Relaxed crystal structures

Sc4MgGa3 (R-3m), relaxed in r2SCAN:
{"group": "R-3m", "cell": {"a": 4.779, "c": 23.59}, "sites": [["Sc", "6c", 0, 0, 0.1301], ["Sc", "6c", 0, 0, 0.3821], ["Mg", "3a", 0, 0, 0], ["Ga", "3b", 0, 0, 0.5], ["Ga", "6c", 0, 0, 0.2595]]}

Ba4Sr3Mg (P4/mmm), relaxed in r2SCAN:
{"group": "P4/mmm", "cell": {"a": 4.304, "c": 24.761}, "sites": [["Ba", "2g", 0, 0, 0.1369], ["Ba", "2g", 0, 0, 0.4115], ["Sr", "1c", 0.5, 0.5, 0], ["Sr", "2h", 0.5, 0.5, 0.2716], ["Mg", "1d", 0.5, 0.5, 0.5]]}
